Relaxed structures: R-3m PtCoO2(0001) on Pnma TiSi(001)

7 cells of PtCoO2(0001) on 2 of TiSi(001), with [5-4-10] along [010]; the film is strained by +0.8% and −2.6% in the plane and +0.6% along its normal. The learned potential PET-MAD placed the film on the substrate, for up to three pairs of terminations. DFT then relaxed up to 6 Å on each side of the interface, with the rest of the substrate held and the rest of the film rigid, and the same atoms of each slab alone.

The interface (14 Co, 28 O, 14 Pt, 20 Si and 20 Ti atoms), relaxed in r2SCAN+rVV10:
96
Lattice="-7.2539 0 0 -3.6269 -6.4998 0 0 0 36" pbc="T T F"
Si -8.162 -6.284 6.547
Si -4.535 -6.284 6.547
Ti -6.35 -4.592 6.646
Ti -2.723 -4.592 6.646
Si -8.163 -2.946 7.472
Si -4.536 -2.946 7.472
Ti -6.349 -1.117 7.707
Ti -2.722 -1.117 7.707
Ti -8.162 -5.337 8.995
Ti -4.535 -5.337 8.995
Si -6.348 -3.519 9.03
Si -2.721 -3.519 9.03
Si -6.348 -0.286 10.106
Si -2.721 -0.286 10.106
Ti -8.161 -2.097 10.155
Ti -4.534 -2.097 10.155
Ti -6.347 -4.393 11.443
Ti -2.72 -4.393 11.443
Si -8.161 -6.214 11.525
Si -4.534 -6.214 11.525
Si -8.161 -2.964 12.575
Si -4.534 -2.964 12.575
Ti -2.714 -1.15 12.651
Ti -6.354 -1.141 12.663
Ti -4.532 -5.363 13.895
Ti -8.163 -5.329 13.889
Si -6.347 -3.528 14.014
Si -2.724 -3.547 14.056
Si -2.846 -0.251 15.077
Si -6.223 -0.243 15.123
Ti -4.541 -2.176 15.226
Ti -8.165 -2.111 15.195
Si -4.545 -6.202 16.266
Ti -6.43 -4.413 16.4
Ti -2.686 -4.433 16.535
Ti -2.552 -1.237 17.467
Si -4.576 -3.023 17.638
Ti -6.437 -1.105 17.565
Si -8.126 -3.1 17.746
Si -7.965 -5.836 17.794
Pt -4.702 -5.387 18.405
Pt -2.82 -3.317 19.378
Pt -7.198 -4.282 19.539
Pt -9.489 -6.022 19.559
Pt -5.38 -2.295 19.642
Pt -7.999 -1.503 19.583
Pt -3.304 -0.477 19.652
O -2.773 -3.279 21.63
O -9.521 -6.047 21.683
O -4.841 -5.125 21.706
O -7.394 -4.198 21.682
O -5.362 -2.328 21.732
O -7.95 -1.395 21.697
O -3.271 -0.476 21.743
Co -8.993 -4.509 22.637
Co -3.828 -6.353 22.661
Co -6.384 -5.434 22.678
Co -4.33 -3.6 22.653
Co -6.922 -2.653 22.674
Co -2.263 -1.735 22.665
Co -4.855 -0.791 22.682
O -7.98 -5.746 23.646
O -3.3 -4.826 23.636
O -8.497 -2.984 23.636
O -3.826 -2.043 23.646
O -6.425 -1.114 23.65
O -5.893 -3.894 23.651
O -1.753 -0.197 23.654
Pt -7.97 -5.756 25.65
Pt -3.307 -4.828 25.65
Pt -5.898 -3.899 25.65
Pt -8.488 -2.971 25.65
Pt -3.825 -2.042 25.65
Pt -6.416 -1.114 25.65
Pt -1.753 -0.185 25.65
O -7.966 -5.757 27.62
O -3.303 -4.828 27.62
O -5.894 -3.9 27.62
O -8.485 -2.971 27.62
O -3.821 -2.043 27.62
O -6.412 -1.114 27.62
O -1.749 -0.185 27.62
Co -9.536 -6.075 28.63
Co -4.873 -5.146 28.63
Co -7.464 -4.218 28.63
Co -2.801 -3.289 28.63
Co -5.391 -2.361 28.63
Co -7.982 -1.432 28.63
Co -3.319 -0.504 28.63
O -3.847 -6.389 29.512
O -6.438 -5.461 29.512
O -9.028 -4.532 29.512
O -4.365 -3.604 29.512
O -6.956 -2.675 29.512
O -2.293 -1.747 29.512
O -4.883 -0.818 29.512

The strained slab of R-3m PtCoO2(0001) alone (14 Co, 28 O and 14 Pt atoms), relaxed in r2SCAN+rVV10:
56
Lattice="-7.2539 0 0 -3.6269 -6.4998 0 0 0 23.04" pbc="T T F"
Pt -9.524 -6.056 6.583
Pt -4.861 -5.127 6.583
Pt -7.451 -4.199 6.583
Pt -2.788 -3.27 6.583
Pt -5.379 -2.341 6.583
Pt -7.969 -1.413 6.583
Pt -3.306 -0.484 6.583
O -9.506 -6.05 8.647
O -4.843 -5.121 8.647
O -7.433 -4.193 8.647
O -2.77 -3.264 8.647
O -5.361 -2.336 8.647
O -7.952 -1.407 8.647
O -3.288 -0.478 8.647
Co -3.82 -6.368 9.621
Co -6.411 -5.439 9.621
Co -9.002 -4.511 9.621
Co -4.338 -3.582 9.621
Co -6.929 -2.654 9.621
Co -2.266 -1.725 9.621
Co -4.857 -0.797 9.621
O -7.979 -5.758 10.606
O -3.316 -4.829 10.606
O -5.907 -3.901 10.606
O -8.497 -2.972 10.606
O -3.834 -2.044 10.606
O -6.425 -1.115 10.606
O -1.762 -0.187 10.606
Pt -7.977 -5.758 12.613
Pt -3.313 -4.829 12.613
Pt -5.904 -3.901 12.613
Pt -8.495 -2.972 12.613
Pt -3.832 -2.044 12.613
Pt -6.422 -1.115 12.613
Pt -1.759 -0.187 12.613
O -7.973 -5.758 14.582
O -3.31 -4.83 14.582
O -5.9 -3.901 14.582
O -8.491 -2.973 14.582
O -3.828 -2.044 14.582
O -6.418 -1.116 14.582
O -1.755 -0.187 14.582
Co -9.543 -6.077 15.592
Co -4.88 -5.148 15.592
Co -7.47 -4.219 15.592
Co -2.807 -3.291 15.592
Co -5.398 -2.362 15.592
Co -7.988 -1.434 15.592
Co -3.325 -0.505 15.592
O -3.854 -6.391 16.474
O -6.444 -5.462 16.474
O -9.035 -4.534 16.474
O -4.372 -3.605 16.474
O -6.962 -2.677 16.474
O -2.299 -1.748 16.474
O -4.89 -0.82 16.474
